Relaxed structures: P63/mmc Ti2InN(0001) on Fm-3m TaN(100)

6 cells of Ti2InN(0001) on 5 of TaN(100), with [11-20] along [011]; the film is strained by +1.2% and −2.6% in the plane and +0.6% along its normal. The learned potential PET-MAD placed the film on the substrate, for up to three pairs of terminations. DFT then relaxed up to 6 Å on each side of the interface, with the rest of the substrate held and the rest of the film rigid, and the same atoms of each slab alone.

The interface (12 In, 42 N, 30 Ta and 24 Ti atoms), relaxed in r2SCAN+rVV10:
108
Lattice="3.1032 0 0 0 15.5158 0 0 0 40.32" pbc="T T F"
N 2.826 3.003 7.408
N 2.826 6.106 7.408
N 2.826 9.209 7.408
N 2.826 12.312 7.408
N 2.826 15.415 7.408
Ta 1.272 1.448 7.769
Ta 1.272 4.551 7.769
Ta 1.272 7.654 7.769
Ta 1.272 10.757 7.769
Ta 1.272 13.86 7.769
Ta 2.865 3.025 9.694
Ta 2.865 6.128 9.694
Ta 2.865 9.231 9.694
Ta 2.865 12.334 9.694
Ta 2.865 15.437 9.694
N 1.314 1.476 9.945
N 1.314 4.58 9.945
N 1.314 7.683 9.945
N 1.314 10.786 9.945
N 1.314 13.889 9.945
N 2.802 3.011 11.949
N 2.802 6.114 11.949
N 2.802 9.217 11.949
N 2.802 12.32 11.949
N 2.802 15.423 11.949
Ta 1.259 1.462 12.16
Ta 1.259 4.565 12.16
Ta 1.259 7.668 12.16
Ta 1.259 10.771 12.16
Ta 1.259 13.874 12.16
Ta 3.074 0.003 14.144
Ta 3.072 6.221 14.142
Ta 3.045 9.353 14.145
Ta 3.074 3.058 14.152
Ta 3.055 12.475 14.155
N 1.514 4.636 14.395
N 1.506 7.777 14.39
N 1.498 10.915 14.424
N 1.512 1.542 14.479
N 1.505 13.98 14.485
N 3.005 9.267 16.319
N 3.02 15.511 16.32
N 2.994 6.187 16.432
N 3.014 12.415 16.445
N 3.004 3.079 16.456
Ta 1.421 4.631 16.573
Ta 1.443 7.757 16.637
Ta 1.438 10.799 16.64
Ta 1.457 1.455 16.713
Ta 1.46 14.041 16.711
Ta 3.002 9.505 18.544
Ta 3.013 2.913 18.706
N 1.453 4.568 18.692
Ta 3.006 6.282 18.663
Ta 3.029 12.592 18.713
N 1.465 11.015 18.905
Ta 3.008 15.503 18.997
N 1.451 13.892 19.844
N 1.453 1.631 19.886
N 1.447 6.844 19.994
Ti 1.446 5.047 20.93
Ti 2.994 7.798 21.031
Ti 1.439 10.451 20.989
Ti 2.994 2.418 21.363
Ti 2.993 13.142 21.36
Ti 1.443 15.501 21.365
N 1.442 8.669 22.249
N 1.443 3.404 22.349
N 2.994 6.01 22.269
N 2.992 11.255 22.278
N 2.994 0.833 22.573
N 1.439 13.807 22.597
Ti 2.994 4.313 23.41
Ti 1.442 6.871 23.359
Ti 2.993 9.501 23.352
Ti 1.44 12.005 23.473
Ti 1.443 1.734 23.591
Ti 2.991 14.639 23.605
In 2.993 2.553 25.87
In 1.441 5.139 25.87
In 2.993 7.725 25.87
In 1.441 10.311 25.87
In 2.993 12.897 25.87
In 1.441 15.483 25.87
Ti 1.442 1.693 28.231
Ti 2.993 4.279 28.231
Ti 1.442 6.865 28.231
Ti 2.993 9.451 28.231
Ti 1.442 12.037 28.231
Ti 2.993 14.623 28.231
N 2.994 0.838 29.344
N 1.442 3.424 29.344
N 2.994 6.01 29.344
N 1.442 8.596 29.344
N 2.994 11.182 29.344
N 1.442 13.768 29.344
Ti 2.995 2.565 30.462
Ti 1.444 5.151 30.462
Ti 2.995 7.737 30.462
Ti 1.444 10.323 30.462
Ti 2.995 12.909 30.462
Ti 1.444 15.495 30.462
In 1.454 1.699 32.93
In 3.005 4.285 32.93
In 1.454 6.871 32.93
In 3.005 9.457 32.93
In 1.454 12.043 32.93
In 3.005 14.629 32.93

The strained slab of P63/mmc Ti2InN(0001) alone (12 In, 12 N and 24 Ti atoms), relaxed in r2SCAN+rVV10:
48
Lattice="3.1032 0 0 0 15.5158 0 0 0 25.6" pbc="T T F"
Ti 2.891 2.512 6.945
Ti 1.34 5.098 6.944
Ti 2.891 7.684 6.944
Ti 1.34 10.27 6.945
Ti 2.892 12.856 6.945
Ti 1.34 15.442 6.945
N 2.891 0.787 8.054
N 1.339 3.374 8.054
N 2.891 5.959 8.054
N 1.339 8.545 8.054
N 2.891 11.131 8.054
N 1.34 13.717 8.054
Ti 1.339 1.645 9.165
Ti 2.891 4.231 9.166
Ti 1.339 6.817 9.166
Ti 2.891 9.403 9.166
Ti 1.339 11.989 9.166
Ti 2.891 14.575 9.166
In 2.89 2.495 11.555
In 1.339 5.081 11.555
In 2.89 7.667 11.555
In 1.339 10.253 11.555
In 2.89 12.839 11.555
In 1.339 15.425 11.555
Ti 1.34 1.635 13.916
Ti 2.891 4.221 13.916
Ti 1.34 6.807 13.916
Ti 2.891 9.393 13.916
Ti 1.34 11.979 13.916
Ti 2.891 14.565 13.916
N 2.892 0.78 15.029
N 1.34 3.366 15.029
N 2.892 5.952 15.029
N 1.34 8.538 15.029
N 2.892 11.124 15.029
N 1.34 13.71 15.029
Ti 2.893 2.507 16.147
Ti 1.342 5.093 16.147
Ti 2.893 7.679 16.147
Ti 1.342 10.265 16.147
Ti 2.893 12.851 16.147
Ti 1.342 15.437 16.147
In 1.352 1.641 18.616
In 2.903 4.227 18.616
In 1.352 6.813 18.616
In 2.903 9.399 18.616
In 1.352 11.985 18.616
In 2.903 14.571 18.616
